Relaxed structures from a DFT study of gaseous BCl(OMe); name: chloro(methoxo)boron

They can include metastable forms and fragments. An ion may have rearranged or come apart. Learned potentials proposed many of the starting structures.

The neutral form of BCl(OMe) (1 B, 1 C, 1 Cl, 3 H and 1 O atoms, doublet), relaxed in ωB97X-D3(BJ):
7
pbc="F F F"
B -0.411 0.644 -1.262
Cl -1.733 0.99 -2.357
C 0.488 -0.338 0.765
O -0.581 -0.047 -0.141
H 0.58 -1.421 0.845
H 1.427 0.091 0.411
H 0.23 0.08 1.739

The cation of BCl(OMe) (1 B, 1 C, 1 Cl, 3 H and 1 O atoms, charge +1, singlet), relaxed in ωB97X-D3(BJ):
7
pbc="F F F"
B -0.643 0.658 -1.318
Cl -1.304 1.332 -2.655
C 0.434 -0.443 0.887
O -0.149 0.153 -0.321
H 0.196 -1.502 0.847
H 1.502 -0.254 0.833
H -0.036 0.058 1.729

The anion of BCl(OMe) (1 B, 1 C, 1 Cl, 3 H and 1 O atoms, charge -1, singlet), relaxed in ωB97X-D3(BJ):
7
pbc="F F F"
B 0.14 0.692 -1.327
Cl -1.363 1.192 -2.496
C 0.282 -0.395 0.805
O -0.506 0.092 -0.256
H 0.097 -1.469 0.934
H 1.347 -0.232 0.607
H 0.003 0.119 1.733
